Relaxed structures: Fm-3m HoTe(100) on Pm-3m BaZrO3(100)

1 cell of HoTe(100) on 1 of BaZrO3(100), with [01-1] along [010]; the film is strained by −2.6% and −2.6% in the plane and +0.5% along its normal. The learned potential PET-MAD placed the film on the substrate, for up to three pairs of terminations. DFT then relaxed up to 6 Å on each side of the interface, with the rest of the substrate held and the rest of the film rigid, and the same atoms of each slab alone.

The interface (5 Ba, 4 Ho, 15 O, 4 Te and 5 Zr atoms), relaxed in r2SCAN+rVV10:
33
Lattice="4.1947 0 0 0 4.1947 0 0 0 46.08" pbc="T T F"
O 2.089 2.092 7.075
Ba 0.007 0.002 7.225
Zr 2.098 2.097 9.117
O 4.193 2.091 9.143
O 2.095 4.192 9.143
O 2.097 2.096 11.267
Ba 0 4.194 11.29
O 2.097 0 13.357
O 0 2.097 13.357
Zr 2.097 2.097 13.357
Ba 0 0 15.454
O 2.097 2.097 15.454
O 2.097 0 17.552
O 0 2.097 17.552
Zr 2.097 2.097 17.552
Ba 0 0 19.649
O 2.097 2.097 19.649
Zr 2.098 2.097 21.74
O 2.098 0 21.791
O 0.001 2.098 21.791
Ba 0.002 0 23.708
O 2.099 2.097 23.897
Zr 2.099 2.098 25.963
O 2.099 0.001 26.128
O 0.002 2.099 26.127
Ho 0.001 0.002 27.438
Te 2.102 2.097 28.935
Ho 2.11 2.097 32.038
Te 0.012 4.194 32.106
Te 2.109 2.096 34.999
Ho 0.011 4.191 35.816
Ho 2.109 2.096 38.063
Te 0.012 0 38.929

The strained slab of Fm-3m HoTe(100) alone (4 Ho and 4 Te atoms), relaxed in r2SCAN+rVV10:
8
Lattice="4.1947 0 0 0 4.1947 0 0 0 24" pbc="T T F"
Te 2.116 2.082 6.928
Ho 0.019 4.18 7.733
Ho 2.116 2.083 10.036
Te 0.018 4.18 10.739
Te 2.114 2.093 13.284
Ho 0.016 4.187 14.101
Ho 2.114 2.093 16.348
Te 0.016 4.192 17.214

The interface (5 Ba, 4 Ho, 15 O, 4 Te and 5 Zr atoms), relaxed in r2SCAN+rVV10:
33
Lattice="4.1947 0 0 0 4.1947 0 0 0 46.08" pbc="T T F"
O 0.002 2.095 7.091
Zr 2.095 2.093 7.119
O 2.101 4.192 7.092
Ba 4.193 4.192 9.026
O 2.1 2.096 9.102
O 0.001 2.095 11.212
Zr 2.095 2.096 11.222
O 2.1 4.194 11.214
Ba 0 0 13.297
O 2.097 2.097 13.297
O 2.097 0 15.394
O 0 2.097 15.394
Zr 2.097 2.097 15.394
Ba 0 0 17.491
O 2.097 2.097 17.491
O 2.097 0 19.589
O 0 2.097 19.589
Zr 2.097 2.097 19.589
Ba 0 0 21.645
O 2.097 2.097 21.698
O 0 2.096 23.776
Zr 2.097 2.096 23.788
O 2.097 4.194 23.776
Ba 0 4.194 25.631
O 2.097 2.096 25.968
Ho 2.097 2.095 28.188
Te 0 4.192 28.879
Te 2.098 2.094 31.626
Ho 0 4.191 31.965
Te 4.191 4.19 34.932
Ho 2.094 2.09 35.749
Ho 4.191 4.19 37.996
Te 2.094 2.094 38.862
